Relaxed crystal structures

Hf2MoTc (Fm-3m), relaxed in r2SCAN:
{"group": "Fm-3m", "cell": {"a": 6.555}, "sites": [["Hf", "8c", 0.25, 0.25, 0.25], ["Tc", "4a", 0, 0, 0], ["Mo", "4b", 0.5, 0.5, 0.5]]}

UTc2Sn (Fm-3m), relaxed in r2SCAN:
{"group": "Fm-3m", "cell": {"a": 6.627}, "sites": [["Tc", "8c", 0.25, 0.25, 0.25], ["U", "4a", 0, 0, 0], ["Sn", "4b", 0.5, 0.5, 0.5]]}

PaTc2Sb (Fm-3m), relaxed in r2SCAN:
{"group": "Fm-3m", "cell": {"a": 6.691}, "sites": [["Tc", "8c", 0.25, 0.25, 0.25], ["Pa", "4a", 0, 0, 0], ["Sb", "4b", 0.5, 0.5, 0.5]]}

Sc2TcPt (Fm-3m), relaxed in PBEsol:
{"group": "Fm-3m", "cell": {"a": 6.414}, "sites": [["Sc", "8c", 0.25, 0.25, 0.25], ["Tc", "4a", 0, 0, 0], ["Pt", "4b", 0.5, 0.5, 0.5]]}

Nb2TcAl (Fm-3m), relaxed in PBEsol:
{"group": "Fm-3m", "cell": {"a": 6.351}, "sites": [["Nb", "8c", 0.25, 0.25, 0.25], ["Tc", "4a", 0, 0, 0], ["Al", "4b", 0.5, 0.5, 0.5]]}

Hf2TcPd (Fm-3m), relaxed in PBEsol:
{"group": "Fm-3m", "cell": {"a": 6.501}, "sites": [["Hf", "8c", 0.25, 0.25, 0.25], ["Tc", "4a", 0, 0, 0], ["Pd", "4b", 0.5, 0.5, 0.5]]}

UTc2Si (Fm-3m), relaxed in r2SCAN:
{"group": "Fm-3m", "cell": {"a": 6.381}, "sites": [["Tc", "8c", 0.25, 0.25, 0.25], ["U", "4a", 0, 0, 0], ["Si", "4b", 0.5, 0.5, 0.5]]}

V2TcRu (Fm-3m), relaxed in PBEsol:
{"group": "Fm-3m", "cell": {"a": 5.957}, "sites": [["V", "8c", 0.25, 0.25, 0.25], ["Tc", "4a", 0, 0, 0], ["Ru", "4b", 0.5, 0.5, 0.5]]}

WTc2Sn (Fm-3m), relaxed in r2SCAN:
{"group": "Fm-3m", "cell": {"a": 6.323}, "sites": [["Tc", "8c", 0.25, 0.25, 0.25], ["W", "4a", 0, 0, 0], ["Sn", "4b", 0.5, 0.5, 0.5]]}
